Relaxed structures: P63/mmc Mg(10-11) on P63mc KSnAs(10-10)

8 cells of Mg(10-11) on 3 of KSnAs(10-10), with [10-1-2] along [1-210]; the film is strained by +4.7% and +1.0% in the plane and −2.3% along its normal. The learned potential PET-MAD placed the film on the substrate, for up to three pairs of terminations. DFT then relaxed up to 6 Å on each side of the interface, with the rest of the substrate held and the rest of the film rigid, and the same atoms of each slab alone.

The interface (As42K42Mg80Sn42), relaxed in r2SCAN+rVV10:
206
Lattice="12.3589 0 0 0 12.6898 0 0 0 48" pbc="T T F"
Sn 2.026 10.263 6.533
Sn 6.145 10.263 6.533
Sn 10.265 10.263 6.533
K 4.107 0.614 6.574
K 8.227 0.614 6.574
K 12.347 0.614 6.574
As 4.087 8.611 6.877
As 8.206 8.611 6.877
As 12.326 8.611 6.877
K 2.038 6.089 7.711
K 6.157 6.089 7.711
K 10.277 6.089 7.711
As 2.05 2.591 7.947
As 6.17 2.591 7.947
As 10.289 2.591 7.947
Sn 4.11 3.635 9.277
Sn 8.229 3.635 9.277
Sn 12.349 3.635 9.277
Sn 0.011 9.981 9.27
Sn 4.13 9.981 9.27
Sn 8.25 9.981 9.27
K 2.061 0.163 10.251
K 6.181 0.163 10.251
K 10.301 0.163 10.251
As 2.068 8.62 10.447
As 6.188 8.62 10.447
As 10.308 8.62 10.447
As 0 2.267 11.632
As 4.12 2.267 11.632
As 8.239 2.267 11.632
K 0 6.35 11.632
K 4.12 6.35 11.632
K 8.239 6.35 11.632
Sn 2.06 3.588 12.822
Sn 6.179 3.588 12.822
Sn 10.299 3.588 12.822
Sn 2.06 9.933 12.822
Sn 6.179 9.933 12.822
Sn 10.299 9.933 12.822
K 0 0.005 14.011
K 4.12 0.005 14.011
K 8.239 0.005 14.011
As 0 8.612 14.011
As 4.12 8.612 14.011
As 8.239 8.612 14.011
As 2.06 2.267 15.2
As 6.179 2.267 15.2
As 10.299 2.267 15.2
K 2.06 6.35 15.2
K 6.179 6.35 15.2
K 10.299 6.35 15.2
Sn 0 3.588 16.389
Sn 4.12 3.588 16.389
Sn 8.239 3.588 16.389
Sn 0 9.933 16.389
Sn 4.12 9.933 16.389
Sn 8.239 9.933 16.389
K 2.06 0.005 17.578
K 6.179 0.005 17.578
K 10.299 0.005 17.578
As 2.06 8.612 17.578
As 6.179 8.612 17.578
As 10.299 8.612 17.578
As 0 2.267 18.768
As 4.12 2.267 18.768
As 8.239 2.267 18.768
K 0 6.35 18.768
K 4.12 6.35 18.768
K 8.239 6.35 18.768
Sn 2.06 3.588 19.957
Sn 6.179 3.588 19.957
Sn 10.299 3.588 19.957
Sn 2.06 9.933 19.957
Sn 6.179 9.933 19.957
Sn 10.299 9.933 19.957
K 0 0.005 21.146
K 4.12 0.005 21.146
K 8.239 0.005 21.146
As 0 8.612 21.146
As 4.12 8.612 21.146
As 8.239 8.612 21.146
As 2.06 2.267 22.335
As 6.179 2.267 22.335
As 10.299 2.267 22.335
K 2.06 6.35 22.335
K 6.179 6.35 22.335
K 10.299 6.35 22.335
Sn 0 3.588 23.525
Sn 4.12 3.588 23.525
Sn 8.239 3.588 23.525
Sn 0 9.933 23.525
Sn 4.12 9.933 23.525
Sn 8.239 9.933 23.525
K 2.06 0.005 24.714
K 6.179 0.005 24.714
K 10.299 0.005 24.714
As 2.06 8.612 24.714
As 6.179 8.612 24.714
As 10.299 8.612 24.714
As 12.351 2.182 25.846
K 4.14 6.444 25.846
As 4.108 2.174 25.854
As 8.241 2.187 25.851
K 8.243 6.469 25.944
K 12.33 6.462 25.904
Sn 2.049 3.593 26.859
Sn 6.171 3.579 26.895
Sn 10.302 3.614 26.887
Sn 2.086 10.137 27.047
Sn 6.17 10.119 27.045
Sn 10.306 10.105 27.084
K 12.291 0.043 28.365
K 4.083 12.671 28.442
K 8.252 12.685 28.362
As 4.136 9.138 28.526
As 8.196 9.072 28.463
As 0.073 9.223 28.604
K 2.108 6.755 28.665
K 6.115 6.739 28.839
K 10.318 6.889 28.998
As 6.143 2.325 29.468
As 1.982 2.45 29.518
Sn 8.201 4.169 29.471
Sn 12.285 4.266 29.508
As 10.267 2.413 29.613
Sn 4.116 4.148 29.651
Mg 1.17 10.191 31.041
Mg 7.868 8.874 31.233
Mg 4.183 8.915 31.346
Mg 1.667 0.678 31.664
Mg 7.711 2.349 31.777
Mg 1.677 4.002 31.847
Mg 7.839 5.712 31.916
Mg 1.515 7.202 31.941
Mg 7.72 11.925 31.858
Mg 10.527 0.815 31.962
Mg 10.578 4.029 32.036
Mg 10.481 10.362 32.035
Mg 4.51 2.38 32.096
Mg 4.404 11.956 32.1
Mg 4.351 5.667 32.165
Mg 10.56 7.213 32.37
Mg 6.263 7.276 33.935
Mg 6.215 10.317 33.943
Mg 0.117 11.917 33.933
Mg 0.142 2.374 34.034
Mg 6.335 0.835 34.119
Mg 6.341 4.029 34.104
Mg 0.171 5.565 34.144
Mg 0.113 8.83 34.064
Mg 2.932 10.274 34.2
Mg 9.048 8.835 34.416
Mg 3.013 0.852 34.461
Mg 9.234 2.426 34.454
Mg 3.026 3.993 34.543
Mg 3.049 7.194 34.536
Mg 9.218 11.963 34.522
Mg 9.214 5.576 34.585
Mg 11.121 0.841 36.447
Mg 4.941 2.428 36.447
Mg 11.121 4.014 36.447
Mg 4.941 5.6 36.447
Mg 11.121 7.186 36.447
Mg 4.941 8.773 36.447
Mg 11.121 10.359 36.447
Mg 4.941 11.945 36.447
Mg 7.8 0.843 36.864
Mg 1.621 2.429 36.864
Mg 7.8 4.015 36.864
Mg 1.621 5.602 36.864
Mg 7.8 7.188 36.864
Mg 1.621 8.774 36.864
Mg 7.8 10.36 36.864
Mg 1.621 11.947 36.864
Mg 3.553 0.844 38.786
Mg 9.733 2.431 38.786
Mg 3.553 4.017 38.786
Mg 9.733 5.603 38.786
Mg 3.553 7.189 38.786
Mg 9.733 8.775 38.786
Mg 3.553 10.362 38.786
Mg 9.733 11.948 38.786
Mg 0.232 0.847 39.241
Mg 6.412 2.433 39.241
Mg 0.232 4.019 39.241
Mg 6.412 5.605 39.241
Mg 0.232 7.191 39.241
Mg 6.412 8.778 39.241
Mg 0.232 10.364 39.241
Mg 6.412 11.95 39.241
Mg 8.367 0.848 41.186
Mg 2.188 2.434 41.186
Mg 8.367 4.021 41.186
Mg 2.188 5.607 41.186
Mg 8.367 7.193 41.186
Mg 2.188 8.779 41.186
Mg 8.367 10.366 41.186
Mg 2.188 11.952 41.186
Mg 4.983 0.847 41.552
Mg 11.163 2.433 41.552
Mg 4.983 4.019 41.552
Mg 11.163 5.606 41.552
Mg 4.983 7.192 41.552
Mg 11.163 8.778 41.552
Mg 4.983 10.364 41.552
Mg 11.163 11.951 41.552

The strained slab of P63/mmc Mg(10-11) alone (Mg80), relaxed in r2SCAN+rVV10:
80
Lattice="12.3589 0 0 0 12.6898 0 0 0 23.04" pbc="T T F"
Mg 1.544 0.837 6.567
Mg 7.723 2.424 6.567
Mg 1.544 4.01 6.567
Mg 7.723 5.596 6.567
Mg 1.544 7.182 6.567
Mg 7.723 8.768 6.567
Mg 1.544 10.355 6.567
Mg 7.723 11.941 6.567
Mg 10.501 0.837 6.932
Mg 4.321 2.423 6.932
Mg 10.501 4.01 6.932
Mg 4.321 5.596 6.932
Mg 10.501 7.182 6.932
Mg 4.321 8.768 6.932
Mg 10.501 10.355 6.932
Mg 4.321 11.941 6.932
Mg 6.288 0.838 8.899
Mg 0.108 2.424 8.899
Mg 6.288 4.01 8.899
Mg 0.108 5.596 8.899
Mg 6.288 7.182 8.899
Mg 0.108 8.769 8.899
Mg 6.288 10.355 8.899
Mg 0.108 11.941 8.899
Mg 2.973 0.838 9.357
Mg 9.152 2.424 9.357
Mg 2.973 4.01 9.357
Mg 9.152 5.596 9.357
Mg 2.973 7.183 9.357
Mg 9.152 8.769 9.357
Mg 2.973 10.355 9.357
Mg 9.152 11.941 9.357
Mg 11.091 0.837 11.31
Mg 4.912 2.423 11.31
Mg 11.091 4.01 11.31
Mg 4.912 5.596 11.31
Mg 11.091 7.182 11.31
Mg 4.912 8.768 11.31
Mg 11.091 10.354 11.31
Mg 4.912 11.941 11.31
Mg 7.771 0.839 11.726
Mg 1.591 2.425 11.726
Mg 7.771 4.011 11.726
Mg 1.591 5.597 11.726
Mg 7.771 7.184 11.726
Mg 1.591 8.77 11.726
Mg 7.771 10.356 11.726
Mg 1.591 11.942 11.726
Mg 3.524 0.84 13.648
Mg 9.703 2.426 13.648
Mg 3.524 4.013 13.648
Mg 9.703 5.599 13.648
Mg 3.524 7.185 13.648
Mg 9.703 8.771 13.648
Mg 3.524 10.357 13.648
Mg 9.703 11.944 13.648
Mg 0.203 0.842 14.103
Mg 6.382 2.428 14.103
Mg 0.203 4.015 14.103
Mg 6.382 5.601 14.103
Mg 0.203 7.187 14.103
Mg 6.382 8.773 14.103
Mg 0.203 10.36 14.103
Mg 6.382 11.946 14.103
Mg 8.338 0.844 16.049
Mg 2.158 2.43 16.049
Mg 8.338 4.016 16.049
Mg 2.158 5.603 16.049
Mg 8.338 7.189 16.049
Mg 2.158 8.775 16.049
Mg 8.338 10.361 16.049
Mg 2.158 11.947 16.049
Mg 4.954 0.843 16.415
Mg 11.133 2.429 16.415
Mg 4.954 4.015 16.415
Mg 11.133 5.601 16.415
Mg 4.954 7.188 16.415
Mg 11.133 8.774 16.415
Mg 4.954 10.36 16.415
Mg 11.133 11.946 16.415
